Relaxed structures from a DFT study of ZnEt2 adsorbed on bare Cu(111)

They can include metastable forms and reference structures, such as a clean host or a free molecule. Learned potentials proposed many of the starting structures, and made any amorphous part.

A slab (C4Cu108H10Zn), relaxed in r2SCAN+rVV10 with the first 54 atoms held:
123
Lattice="13.0813 0 0 -6.5407 11.3288 0 0 0 30" pbc="T T F"
Cu 2.907 0 5
Cu 7.267 0 5
Cu 11.628 0 5
Cu 0.727 1.259 5
Cu 5.087 1.259 5
Cu 9.448 1.259 5
Cu -1.454 2.518 5
Cu 2.907 2.518 5
Cu 7.267 2.518 5
Cu 0.727 3.776 5
Cu 5.087 3.776 5
Cu 9.448 3.776 5
Cu -1.454 5.035 5
Cu 2.907 5.035 5
Cu 7.267 5.035 5
Cu -3.634 6.294 5
Cu 0.727 6.294 5
Cu 5.087 6.294 5
Cu -1.454 7.553 5
Cu 2.907 7.553 5
Cu 7.267 7.553 5
Cu -3.634 8.811 5
Cu 0.727 8.811 5
Cu 5.087 8.811 5
Cu -5.814 10.07 5
Cu -1.454 10.07 5
Cu 2.907 10.07 5
Cu 1.454 0 7.056
Cu 5.814 0 7.056
Cu 10.174 0 7.056
Cu -0.727 1.259 7.056
Cu 3.634 1.259 7.056
Cu 7.994 1.259 7.056
Cu 1.454 2.518 7.056
Cu 5.814 2.518 7.056
Cu 10.174 2.518 7.056
Cu -0.727 3.776 7.056
Cu 3.634 3.776 7.056
Cu 7.994 3.776 7.056
Cu -2.907 5.035 7.056
Cu 1.454 5.035 7.056
Cu 5.814 5.035 7.056
Cu -0.727 6.294 7.056
Cu 3.634 6.294 7.056
Cu 7.994 6.294 7.056
Cu -2.907 7.553 7.056
Cu 1.454 7.553 7.056
Cu 5.814 7.553 7.056
Cu -5.087 8.811 7.056
Cu -0.727 8.811 7.056
Cu 3.634 8.811 7.056
Cu -2.907 10.07 7.056
Cu 1.454 10.07 7.056
Cu 5.814 10.07 7.056
Cu 2.173 1.247 9.098
Cu 6.535 1.245 9.101
Cu 10.889 1.25 9.094
Cu -0.011 2.507 9.1
Cu 4.351 2.499 9.098
Cu 8.712 2.505 9.101
Cu 2.17 3.761 9.099
Cu 6.53 3.76 9.092
Cu 10.891 3.769 9.106
Cu -0.01 5.026 9.104
Cu 4.356 5.022 9.098
Cu 8.715 5.023 9.091
Cu -2.186 6.283 9.079
Cu 2.172 6.279 9.093
Cu 6.541 6.293 9.116
Cu -0.009 7.54 9.103
Cu 4.359 7.547 9.112
Cu 8.686 7.545 9.117
Cu -2.184 8.799 9.078
Cu 2.173 8.801 9.096
Cu 6.534 8.8 9.109
Cu 4.367 10.039 9.132
Cu -4.362 10.052 9.097
Cu -0.008 10.056 9.107
Cu -2.184 11.311 9.103
Cu 2.175 11.316 9.098
Cu 6.532 11.318 9.096
Cu 11.616 0.006 11.125
Cu 5.08 1.239 11.138
Cu 9.437 1.243 11.139
Cu 0.717 1.256 11.14
Cu 2.897 2.501 11.139
Cu 7.258 2.494 11.14
Cu 11.616 2.509 11.14
Cu 5.077 3.747 11.133
Cu 0.712 3.762 11.139
Cu 9.436 3.757 11.144
Cu -1.474 5.027 11.149
Cu 2.886 5.013 11.136
Cu 7.265 4.999 11.114
Cu 5.055 6.241 11.119
Cu 0.712 6.276 11.14
Cu 9.421 6.273 11.106
Cu -1.461 7.538 11.139
Cu 2.879 7.532 11.123
Cu -3.618 8.8 11.134
Cu 0.716 8.794 11.141
Cu 2.9 10.049 11.134
Cu -5.798 10.095 11.107
Cu -3.634 11.32 11.14
Cu 0.722 11.308 11.139
Cu 5.099 8.779 11.228
Cu -1.46 10.051 11.155
Cu 7.224 7.573 11.276
C 6.254 8.211 13.042
Zn -2.925 7.487 13.121
H 5.361 8.847 13.214
H 7.079 8.832 13.409
H 5.242 6.352 13.606
H 6.989 6.301 13.819
C 6.113 6.95 13.898
H 9.06 5.047 14.584
H -2.282 5.023 14.812
C -3.16 7.013 15.004
H 5.99 7.213 14.955
C 9.876 5.494 15.159
H -4.085 7.479 15.36
H -2.336 7.45 15.574
H 9.735 5.199 16.204

A slab (C4Cu108H10Zn), relaxed in r2SCAN+rVV10 with the first 54 atoms held:
123
Lattice="13.0813 0 0 -6.5407 11.3288 0 0 0 30" pbc="T T F"
Cu 2.907 0 5
Cu 7.267 0 5
Cu 11.628 0 5
Cu 0.727 1.259 5
Cu 5.087 1.259 5
Cu 9.448 1.259 5
Cu -1.454 2.518 5
Cu 2.907 2.518 5
Cu 7.267 2.518 5
Cu 0.727 3.776 5
Cu 5.087 3.776 5
Cu 9.448 3.776 5
Cu -1.454 5.035 5
Cu 2.907 5.035 5
Cu 7.267 5.035 5
Cu -3.634 6.294 5
Cu 0.727 6.294 5
Cu 5.087 6.294 5
Cu -1.454 7.553 5
Cu 2.907 7.553 5
Cu 7.267 7.553 5
Cu -3.634 8.811 5
Cu 0.727 8.811 5
Cu 5.087 8.811 5
Cu -5.814 10.07 5
Cu -1.454 10.07 5
Cu 2.907 10.07 5
Cu 1.454 0 7.056
Cu 5.814 0 7.056
Cu 10.174 0 7.056
Cu -0.727 1.259 7.056
Cu 3.634 1.259 7.056
Cu 7.994 1.259 7.056
Cu 1.454 2.518 7.056
Cu 5.814 2.518 7.056
Cu 10.174 2.518 7.056
Cu -0.727 3.776 7.056
Cu 3.634 3.776 7.056
Cu 7.994 3.776 7.056
Cu -2.907 5.035 7.056
Cu 1.454 5.035 7.056
Cu 5.814 5.035 7.056
Cu -0.727 6.294 7.056
Cu 3.634 6.294 7.056
Cu 7.994 6.294 7.056
Cu -2.907 7.553 7.056
Cu 1.454 7.553 7.056
Cu 5.814 7.553 7.056
Cu -5.087 8.811 7.056
Cu -0.727 8.811 7.056
Cu 3.634 8.811 7.056
Cu -2.907 10.07 7.056
Cu 1.454 10.07 7.056
Cu 5.814 10.07 7.056
Cu 2.171 1.246 9.097
Cu 6.535 1.242 9.098
Cu 10.895 1.248 9.098
Cu -0.002 2.51 9.111
Cu 4.361 2.505 9.092
Cu 8.714 2.499 9.095
Cu 2.169 3.763 9.112
Cu 6.538 3.762 9.097
Cu 10.895 3.768 9.11
Cu -0.009 5.014 9.123
Cu 4.357 5.022 9.095
Cu 8.715 5.021 9.099
Cu -2.187 6.28 9.103
Cu 2.171 6.281 9.1
Cu 6.533 6.282 9.098
Cu -0.007 7.538 9.099
Cu 4.351 7.539 9.1
Cu 8.709 7.546 9.092
Cu -2.19 8.802 9.096
Cu 2.172 8.798 9.099
Cu 6.529 8.799 9.099
Cu -4.372 10.06 9.097
Cu -0.007 10.055 9.1
Cu 4.35 10.057 9.099
Cu -2.187 11.316 9.099
Cu 2.174 11.314 9.099
Cu 6.528 11.313 9.093
Cu 0.717 1.215 11.121
Cu 5.085 1.234 11.139
Cu 9.438 1.236 11.137
Cu 2.925 2.48 11.113
Cu 7.253 2.493 11.137
Cu 11.618 2.499 11.145
Cu 9.416 3.747 11.126
Cu 5.083 3.756 11.133
Cu 2.917 5.03 11.124
Cu 7.249 5.017 11.137
Cu 0.714 6.278 11.146
Cu 5.08 6.28 11.138
Cu 9.409 6.292 11.115
Cu 2.895 7.538 11.139
Cu 7.248 7.539 11.139
Cu -1.464 7.556 11.124
Cu -3.648 8.798 11.134
Cu 0.718 8.793 11.141
Cu 5.072 8.795 11.139
Cu 7.253 10.046 11.138
Cu -1.462 10.055 11.14
Cu 2.896 10.051 11.141
Cu -3.641 11.302 11.136
Cu 0.72 11.307 11.138
Cu 5.074 11.31 11.139
Cu 0.743 3.739 11.19
Cu -1.494 5.036 11.164
H 1.795 2.792 13.289
Zn -0.407 4.379 13.276
H -2.539 5.998 13.385
H 9.545 3.684 13.639
H 2.716 5.12 13.666
C 1.267 3.513 13.926
C -2.048 5.235 14
C 10.026 4.197 14.482
C 2.235 4.556 14.474
H 0.828 2.904 14.73
H -1.606 5.787 14.843
H 10.489 3.42 15.096
H 3.035 4.094 15.062
H 9.226 4.654 15.074
H 1.739 5.29 15.115

A slab (C4Cu108H10Zn), relaxed in r2SCAN+rVV10 with the first 54 atoms held:
123
Lattice="13.0813 0 0 -6.5407 11.3288 0 0 0 30" pbc="T T F"
Cu 2.907 0 5
Cu 7.267 0 5
Cu 11.628 0 5
Cu 0.727 1.259 5
Cu 5.087 1.259 5
Cu 9.448 1.259 5
Cu -1.454 2.518 5
Cu 2.907 2.518 5
Cu 7.267 2.518 5
Cu 0.727 3.776 5
Cu 5.087 3.776 5
Cu 9.448 3.776 5
Cu -1.454 5.035 5
Cu 2.907 5.035 5
Cu 7.267 5.035 5
Cu -3.634 6.294 5
Cu 0.727 6.294 5
Cu 5.087 6.294 5
Cu -1.454 7.553 5
Cu 2.907 7.553 5
Cu 7.267 7.553 5
Cu -3.634 8.811 5
Cu 0.727 8.811 5
Cu 5.087 8.811 5
Cu -5.814 10.07 5
Cu -1.454 10.07 5
Cu 2.907 10.07 5
Cu 1.454 0 7.056
Cu 5.814 0 7.056
Cu 10.174 0 7.056
Cu -0.727 1.259 7.056
Cu 3.634 1.259 7.056
Cu 7.994 1.259 7.056
Cu 1.454 2.518 7.056
Cu 5.814 2.518 7.056
Cu 10.174 2.518 7.056
Cu -0.727 3.776 7.056
Cu 3.634 3.776 7.056
Cu 7.994 3.776 7.056
Cu -2.907 5.035 7.056
Cu 1.454 5.035 7.056
Cu 5.814 5.035 7.056
Cu -0.727 6.294 7.056
Cu 3.634 6.294 7.056
Cu 7.994 6.294 7.056
Cu -2.907 7.553 7.056
Cu 1.454 7.553 7.056
Cu 5.814 7.553 7.056
Cu -5.087 8.811 7.056
Cu -0.727 8.811 7.056
Cu 3.634 8.811 7.056
Cu -2.907 10.07 7.056
Cu 1.454 10.07 7.056
Cu 5.814 10.07 7.056
Cu 2.173 1.243 9.065
Cu 6.532 1.246 9.104
Cu 10.892 1.241 9.089
Cu 0.002 2.517 9.117
Cu 4.359 2.505 9.091
Cu 8.716 2.503 9.096
Cu -2.179 3.777 9.118
Cu 2.164 3.764 9.107
Cu 6.539 3.764 9.101
Cu -0.009 5.018 9.104
Cu 4.357 5.022 9.092
Cu 8.712 5.023 9.098
Cu -2.185 6.275 9.112
Cu 2.155 6.279 9.12
Cu 6.536 6.283 9.101
Cu -0.002 7.524 9.118
Cu 4.356 7.537 9.095
Cu 8.712 7.543 9.096
Cu -2.191 8.805 9.091
Cu 2.173 8.798 9.097
Cu 6.534 8.802 9.107
Cu -4.372 10.063 9.103
Cu -0.011 10.059 9.095
Cu 4.351 10.054 9.101
Cu -2.192 11.321 9.103
Cu 2.171 11.313 9.101
Cu 6.532 11.316 9.095
Cu 0.72 1.234 11.133
Cu 9.431 1.237 11.138
Cu 2.91 2.499 11.106
Cu 7.261 2.499 11.138
Cu 11.601 2.468 11.111
Cu 5.088 3.756 11.139
Cu 9.434 3.76 11.131
Cu 2.943 5.015 11.117
Cu 7.257 5.019 11.14
Cu 5.085 6.282 11.138
Cu 9.427 6.281 11.133
Cu 2.895 7.534 11.124
Cu 7.257 7.538 11.141
Cu -1.491 7.574 11.116
Cu -3.653 8.801 11.138
Cu 0.716 8.794 11.124
Cu 5.073 8.792 11.14
Cu -1.466 10.062 11.136
Cu 2.895 10.05 11.141
Cu 0.715 11.307 11.14
Cu 5.074 11.305 11.136
Cu 5.077 1.243 11.152
Cu 0.73 3.767 11.202
Cu -1.459 5.033 11.196
Cu 0.692 6.236 11.224
Cu 7.254 10.057 11.157
Cu -3.648 11.313 11.152
C -0.021 5.075 12.942
Zn 2.183 1.288 13.13
H 0.445 4.108 13.211
H -1.087 4.918 13.197
H 1.602 6.32 13.75
H 0.026 7.108 13.763
C 0.532 6.149 13.894
H 2.65 3.957 14.503
H 4.118 3.031 14.756
H 0.388 5.835 14.934
C 2.292 1.856 14.998
C 3.089 3.156 15.105
H 1.271 1.98 15.374
H 2.756 1.055 15.579
H 3.137 3.519 16.137

A slab (C4Cu108H10Zn), relaxed in r2SCAN+rVV10 with the first 54 atoms held:
123
Lattice="13.0813 0 0 -6.5407 11.3288 0 0 0 30" pbc="T T F"
Cu 2.907 0 5
Cu 7.267 0 5
Cu 11.628 0 5
Cu 0.727 1.259 5
Cu 5.087 1.259 5
Cu 9.448 1.259 5
Cu -1.454 2.518 5
Cu 2.907 2.518 5
Cu 7.267 2.518 5
Cu 0.727 3.776 5
Cu 5.087 3.776 5
Cu 9.448 3.776 5
Cu -1.454 5.035 5
Cu 2.907 5.035 5
Cu 7.267 5.035 5
Cu -3.634 6.294 5
Cu 0.727 6.294 5
Cu 5.087 6.294 5
Cu -1.454 7.553 5
Cu 2.907 7.553 5
Cu 7.267 7.553 5
Cu -3.634 8.811 5
Cu 0.727 8.811 5
Cu 5.087 8.811 5
Cu -5.814 10.07 5
Cu -1.454 10.07 5
Cu 2.907 10.07 5
Cu 1.454 0 7.056
Cu 5.814 0 7.056
Cu 10.174 0 7.056
Cu -0.727 1.259 7.056
Cu 3.634 1.259 7.056
Cu 7.994 1.259 7.056
Cu 1.454 2.518 7.056
Cu 5.814 2.518 7.056
Cu 10.174 2.518 7.056
Cu -0.727 3.776 7.056
Cu 3.634 3.776 7.056
Cu 7.994 3.776 7.056
Cu -2.907 5.035 7.056
Cu 1.454 5.035 7.056
Cu 5.814 5.035 7.056
Cu -0.727 6.294 7.056
Cu 3.634 6.294 7.056
Cu 7.994 6.294 7.056
Cu -2.907 7.553 7.056
Cu 1.454 7.553 7.056
Cu 5.814 7.553 7.056
Cu -5.087 8.811 7.056
Cu -0.727 8.811 7.056
Cu 3.634 8.811 7.056
Cu -2.907 10.07 7.056
Cu 1.454 10.07 7.056
Cu 5.814 10.07 7.056
Cu 2.163 1.245 9.108
Cu 6.539 1.247 9.101
Cu 10.901 1.234 9.117
Cu 0.002 2.494 9.118
Cu 4.36 2.505 9.092
Cu 8.716 2.508 9.097
Cu 2.174 3.766 9.065
Cu 6.533 3.765 9.104
Cu 10.893 3.769 9.089
Cu -0.009 5.024 9.095
Cu 4.349 5.017 9.102
Cu 8.711 5.026 9.102
Cu -2.19 6.286 9.101
Cu 2.17 6.276 9.101
Cu 6.53 6.281 9.094
Cu -0.006 7.537 9.105
Cu 4.35 7.533 9.092
Cu 8.713 7.541 9.096
Cu -2.186 8.802 9.096
Cu 2.173 8.796 9.095
Cu 6.539 8.816 9.118
Cu -4.384 10.058 9.118
Cu -0.003 10.056 9.102
Cu 4.359 10.065 9.111
Cu -2.183 11.317 9.092
Cu 2.173 11.316 9.098
Cu 6.532 11.32 9.103
Cu 5.088 1.245 11.138
Cu 9.435 1.242 11.133
Cu 2.909 2.503 11.108
Cu 7.261 2.502 11.14
Cu 11.597 2.535 11.109
Cu 0.719 3.767 11.13
Cu 9.429 3.765 11.139
Cu -1.467 5.027 11.135
Cu 2.894 5.019 11.147
Cu 7.255 5.024 11.139
Cu 5.075 6.269 11.138
Cu 9.435 6.28 11.141
Cu -1.468 7.539 11.14
Cu 2.89 7.529 11.139
Cu 7.257 7.538 11.122
Cu -3.646 8.796 11.125
Cu 0.718 8.792 11.139
Cu 5.054 8.759 11.114
Cu -1.455 10.048 11.14
Cu 2.888 10.049 11.13
Cu -3.597 11.312 11.117
Cu 0.717 11.312 11.142
Cu 0.73 1.234 11.207
Cu 5.077 3.759 11.152
Cu 0.715 6.273 11.156
Cu 7.233 10.098 11.221
Cu 5.084 11.3 11.196
C 6.534 11.29 12.944
Zn 2.183 3.739 13.13
H 12.006 0.084 13.205
H 0.43 0.94 13.218
H 6.657 9.252 13.749
H -4.88 10.1 13.738
C 7.126 10.229 13.886
H 2.69 1.089 14.542
H 4.139 2.05 14.778
H 6.972 10.528 14.929
C 2.288 3.189 15.004
C 3.113 1.91 15.13
H 1.268 3.046 15.372
H 2.729 4.006 15.581
H 3.172 1.565 16.168

A slab (C4Cu108H10Zn), relaxed in r2SCAN+rVV10 with the first 54 atoms held:
123
Lattice="13.0813 0 0 -6.5407 11.3288 0 0 0 30" pbc="T T F"
Cu 2.907 0 5
Cu 7.267 0 5
Cu 11.628 0 5
Cu 0.727 1.259 5
Cu 5.087 1.259 5
Cu 9.448 1.259 5
Cu -1.454 2.518 5
Cu 2.907 2.518 5
Cu 7.267 2.518 5
Cu 0.727 3.776 5
Cu 5.087 3.776 5
Cu 9.448 3.776 5
Cu -1.454 5.035 5
Cu 2.907 5.035 5
Cu 7.267 5.035 5
Cu -3.634 6.294 5
Cu 0.727 6.294 5
Cu 5.087 6.294 5
Cu -1.454 7.553 5
Cu 2.907 7.553 5
Cu 7.267 7.553 5
Cu -3.634 8.811 5
Cu 0.727 8.811 5
Cu 5.087 8.811 5
Cu -5.814 10.07 5
Cu -1.454 10.07 5
Cu 2.907 10.07 5
Cu 1.454 0 7.056
Cu 5.814 0 7.056
Cu 10.174 0 7.056
Cu -0.727 1.259 7.056
Cu 3.634 1.259 7.056
Cu 7.994 1.259 7.056
Cu 1.454 2.518 7.056
Cu 5.814 2.518 7.056
Cu 10.174 2.518 7.056
Cu -0.727 3.776 7.056
Cu 3.634 3.776 7.056
Cu 7.994 3.776 7.056
Cu -2.907 5.035 7.056
Cu 1.454 5.035 7.056
Cu 5.814 5.035 7.056
Cu -0.727 6.294 7.056
Cu 3.634 6.294 7.056
Cu 7.994 6.294 7.056
Cu -2.907 7.553 7.056
Cu 1.454 7.553 7.056
Cu 5.814 7.553 7.056
Cu -5.087 8.811 7.056
Cu -0.727 8.811 7.056
Cu 3.634 8.811 7.056
Cu -2.907 10.07 7.056
Cu 1.454 10.07 7.056
Cu 5.814 10.07 7.056
Cu 2.171 1.242 9.098
Cu 10.896 1.246 9.094
Cu 6.542 1.271 9.133
Cu -0.004 2.503 9.099
Cu 4.351 2.5 9.092
Cu 8.704 2.505 9.113
Cu 2.17 3.762 9.098
Cu 6.532 3.765 9.109
Cu 10.889 3.765 9.101
Cu -0.002 5.022 9.097
Cu 4.35 5.028 9.089
Cu 8.7 5.024 9.116
Cu -2.184 6.281 9.094
Cu 2.174 6.285 9.102
Cu 6.546 6.255 9.117
Cu -0.007 7.541 9.101
Cu 4.352 7.546 9.077
Cu 8.708 7.542 9.096
Cu -2.188 8.797 9.101
Cu 2.173 8.8 9.104
Cu 6.532 8.799 9.081
Cu -4.373 10.053 9.106
Cu -0.01 10.06 9.097
Cu 4.354 10.054 9.104
Cu -2.189 11.311 9.094
Cu 2.171 11.315 9.095
Cu 6.532 11.31 9.106
Cu 0.715 1.236 11.138
Cu 5.058 1.233 11.126
Cu 9.45 1.226 11.122
Cu 2.882 2.494 11.138
Cu 11.627 2.494 11.134
Cu 0.715 3.759 11.14
Cu 5.022 3.76 11.099
Cu 9.477 3.758 11.128
Cu -1.454 5.025 11.131
Cu 2.882 5.022 11.141
Cu -3.632 6.296 11.115
Cu 0.716 6.281 11.14
Cu 5.055 6.282 11.102
Cu -1.458 7.54 11.141
Cu 2.896 7.539 11.149
Cu 7.261 7.53 11.132
Cu -3.643 8.795 11.142
Cu 0.716 8.802 11.139
Cu 5.08 8.795 11.144
Cu -1.464 10.055 11.138
Cu 2.897 10.051 11.14
Cu -3.65 11.307 11.138
Cu 0.718 11.317 11.133
Cu 5.079 11.307 11.141
Cu 7.258 2.531 11.23
Cu 7.254 10.039 11.157
Cu 7.249 4.977 11.276
C 7.256 3.82 13.042
Zn 5.807 7.498 13.121
H 7.067 2.742 13.222
H 6.341 4.298 13.413
H 9.381 3.739 13.575
H 8.647 5.321 13.816
C 8.459 4.247 13.885
H 4.321 5.259 14.583
H 3.389 6.724 14.839
H 8.295 4.004 14.942
C 5.547 7.022 15.001
C 4.281 6.184 15.167
H 6.435 6.478 15.336
H 5.494 7.946 15.583
H 4.122 5.897 16.212

A slab (C4Cu108H10Zn), relaxed in r2SCAN+rVV10 with the first 54 atoms held:
123
Lattice="13.0813 0 0 -6.5407 11.3288 0 0 0 30" pbc="T T F"
Cu 2.907 0 5
Cu 7.267 0 5
Cu 11.628 0 5
Cu 0.727 1.259 5
Cu 5.087 1.259 5
Cu 9.448 1.259 5
Cu -1.454 2.518 5
Cu 2.907 2.518 5
Cu 7.267 2.518 5
Cu 0.727 3.776 5
Cu 5.087 3.776 5
Cu 9.448 3.776 5
Cu -1.454 5.035 5
Cu 2.907 5.035 5
Cu 7.267 5.035 5
Cu -3.634 6.294 5
Cu 0.727 6.294 5
Cu 5.087 6.294 5
Cu -1.454 7.553 5
Cu 2.907 7.553 5
Cu 7.267 7.553 5
Cu -3.634 8.811 5
Cu 0.727 8.811 5
Cu 5.087 8.811 5
Cu -5.814 10.07 5
Cu -1.454 10.07 5
Cu 2.907 10.07 5
Cu 1.454 0 7.056
Cu 5.814 0 7.056
Cu 10.174 0 7.056
Cu -0.727 1.259 7.056
Cu 3.634 1.259 7.056
Cu 7.994 1.259 7.056
Cu 1.454 2.518 7.056
Cu 5.814 2.518 7.056
Cu 10.174 2.518 7.056
Cu -0.727 3.776 7.056
Cu 3.634 3.776 7.056
Cu 7.994 3.776 7.056
Cu -2.907 5.035 7.056
Cu 1.454 5.035 7.056
Cu 5.814 5.035 7.056
Cu -0.727 6.294 7.056
Cu 3.634 6.294 7.056
Cu 7.994 6.294 7.056
Cu -2.907 7.553 7.056
Cu 1.454 7.553 7.056
Cu 5.814 7.553 7.056
Cu -5.087 8.811 7.056
Cu -0.727 8.811 7.056
Cu 3.634 8.811 7.056
Cu -2.907 10.07 7.056
Cu 1.454 10.07 7.056
Cu 5.814 10.07 7.056
Cu 2.173 1.243 9.065
Cu 6.532 1.246 9.104
Cu 10.892 1.241 9.089
Cu 0.002 2.517 9.118
Cu 4.359 2.505 9.09
Cu 8.716 2.503 9.096
Cu -2.179 3.777 9.118
Cu 2.164 3.765 9.106
Cu 6.539 3.764 9.101
Cu -0.009 5.018 9.104
Cu 4.357 5.022 9.093
Cu 8.712 5.023 9.098
Cu -2.185 6.275 9.112
Cu 2.155 6.279 9.12
Cu 6.536 6.283 9.101
Cu -0.002 7.524 9.118
Cu 4.356 7.537 9.095
Cu 8.712 7.543 9.096
Cu -2.191 8.805 9.091
Cu 2.173 8.798 9.097
Cu 6.534 8.802 9.107
Cu -4.372 10.063 9.102
Cu -0.011 10.059 9.095
Cu 4.351 10.054 9.101
Cu -2.193 11.321 9.103
Cu 2.171 11.313 9.101
Cu 6.533 11.316 9.095
Cu 0.72 1.234 11.135
Cu 9.431 1.237 11.138
Cu 2.91 2.5 11.102
Cu 7.261 2.499 11.138
Cu 11.601 2.468 11.111
Cu 5.088 3.756 11.139
Cu 9.434 3.76 11.131
Cu 2.942 5.015 11.119
Cu 7.257 5.019 11.141
Cu 5.085 6.282 11.138
Cu 9.427 6.281 11.133
Cu 2.895 7.534 11.124
Cu 7.257 7.538 11.141
Cu -1.491 7.574 11.116
Cu -3.653 8.801 11.138
Cu 0.716 8.794 11.124
Cu 5.073 8.792 11.14
Cu -1.466 10.062 11.137
Cu 2.895 10.05 11.141
Cu 0.715 11.307 11.14
Cu 5.074 11.305 11.136
Cu 5.077 1.243 11.152
Cu 0.731 3.767 11.202
Cu -1.458 5.032 11.196
Cu 0.692 6.236 11.224
Cu 7.254 10.057 11.157
Cu -3.649 11.313 11.152
C -0.025 5.078 12.943
Zn 2.191 1.297 13.129
H 0.445 4.114 13.216
H -1.091 4.915 13.194
H 1.582 6.348 13.743
H -0.007 7.108 13.766
C 0.516 6.158 13.893
H 2.722 3.983 14.46
H 4.176 3.03 14.687
H 0.383 5.839 14.933
C 2.334 1.895 14.986
C 3.159 3.178 15.06
H 1.321 2.046 15.372
H 2.789 1.094 15.575
H 3.241 3.55 16.087

A slab (C4Cu108H10Zn), relaxed in r2SCAN+rVV10 with the first 54 atoms held:
123
Lattice="13.0813 0 0 -6.5407 11.3288 0 0 0 30" pbc="T T F"
Cu 2.907 0 5
Cu 7.267 0 5
Cu 11.628 0 5
Cu 0.727 1.259 5
Cu 5.087 1.259 5
Cu 9.448 1.259 5
Cu -1.454 2.518 5
Cu 2.907 2.518 5
Cu 7.267 2.518 5
Cu 0.727 3.776 5
Cu 5.087 3.776 5
Cu 9.448 3.776 5
Cu -1.454 5.035 5
Cu 2.907 5.035 5
Cu 7.267 5.035 5
Cu -3.634 6.294 5
Cu 0.727 6.294 5
Cu 5.087 6.294 5
Cu -1.454 7.553 5
Cu 2.907 7.553 5
Cu 7.267 7.553 5
Cu -3.634 8.811 5
Cu 0.727 8.811 5
Cu 5.087 8.811 5
Cu -5.814 10.07 5
Cu -1.454 10.07 5
Cu 2.907 10.07 5
Cu 1.454 0 7.056
Cu 5.814 0 7.056
Cu 10.174 0 7.056
Cu -0.727 1.259 7.056
Cu 3.634 1.259 7.056
Cu 7.994 1.259 7.056
Cu 1.454 2.518 7.056
Cu 5.814 2.518 7.056
Cu 10.174 2.518 7.056
Cu -0.727 3.776 7.056
Cu 3.634 3.776 7.056
Cu 7.994 3.776 7.056
Cu -2.907 5.035 7.056
Cu 1.454 5.035 7.056
Cu 5.814 5.035 7.056
Cu -0.727 6.294 7.056
Cu 3.634 6.294 7.056
Cu 7.994 6.294 7.056
Cu -2.907 7.553 7.056
Cu 1.454 7.553 7.056
Cu 5.814 7.553 7.056
Cu -5.087 8.811 7.056
Cu -0.727 8.811 7.056
Cu 3.634 8.811 7.056
Cu -2.907 10.07 7.056
Cu 1.454 10.07 7.056
Cu 5.814 10.07 7.056
Cu 2.174 1.243 9.097
Cu 6.535 1.247 9.101
Cu 10.89 1.241 9.092
Cu -0.008 2.505 9.097
Cu 4.357 2.507 9.101
Cu 8.717 2.504 9.097
Cu -2.172 3.781 9.129
Cu 2.178 3.766 9.096
Cu 6.535 3.764 9.105
Cu -0.006 5.022 9.107
Cu 4.358 5.022 9.077
Cu 8.715 5.021 9.097
Cu -2.182 6.273 9.113
Cu 2.146 6.278 9.116
Cu 6.533 6.28 9.1
Cu 0.001 7.526 9.119
Cu 4.354 7.54 9.079
Cu 8.713 7.543 9.095
Cu -2.186 8.799 9.095
Cu 2.177 8.793 9.097
Cu 6.529 8.795 9.106
Cu -4.371 10.059 9.101
Cu -0.009 10.059 9.094
Cu 4.352 10.051 9.106
Cu -2.19 11.32 9.099
Cu 2.172 11.314 9.101
Cu 6.531 11.314 9.098
Cu 0.719 1.229 11.137
Cu 5.081 1.242 11.14
Cu 9.438 1.239 11.138
Cu 2.907 2.49 11.138
Cu 7.264 2.501 11.14
Cu 11.616 2.475 11.121
Cu 0.742 3.724 11.118
Cu 9.44 3.761 11.132
Cu 2.921 5.007 11.115
Cu 7.258 5.017 11.14
Cu 5.085 6.28 11.127
Cu 9.423 6.28 11.127
Cu 2.889 7.531 11.135
Cu 7.255 7.535 11.14
Cu -1.489 7.574 11.118
Cu -3.653 8.8 11.137
Cu 0.723 8.807 11.117
Cu 7.253 10.05 11.138
Cu -1.463 10.063 11.135
Cu 2.896 10.052 11.141
Cu -3.643 11.311 11.14
Cu 0.718 11.315 11.14
Cu 5.076 11.302 11.139
Cu 5.083 3.759 11.15
Cu -1.442 5.033 11.22
Cu 5.067 8.784 11.155
Cu 0.687 6.237 11.274
C -0.229 5.472 13.028
Zn 3.637 6.277 13.122
H -1.188 4.942 13.201
H 0.525 4.753 13.369
H -1.032 7.404 13.666
H 0.713 7.283 13.837
C -0.219 6.718 13.921
H 4.32 3.801 14.756
H 5.673 4.908 14.928
C 3.721 5.883 15.035
H -0.339 6.433 14.973
C 4.658 4.701 15.276
H 2.708 5.669 15.387
H 4.065 6.781 15.555
H 4.727 4.453 16.341

The free adsorbate (C4H10Zn), relaxed in r2SCAN+rVV10:
15
C4H10Zn
Zn 0 0.001 -0.125
C -2.911 -0.137 0.106
C -1.741 0.834 -0.094
H -3.875 0.381 0.115
H -2.958 -0.886 -0.687
H -2.831 -0.679 1.051
H -1.745 1.592 0.697
H -1.873 1.389 -1.03
C 2.91 0.132 0.106
C 1.742 -0.83 -0.147
H 2.832 0.619 1.08
H 3.875 -0.383 0.082
H 2.953 0.926 -0.644
H 1.872 -1.33 -1.112
H 1.75 -1.63 0.601
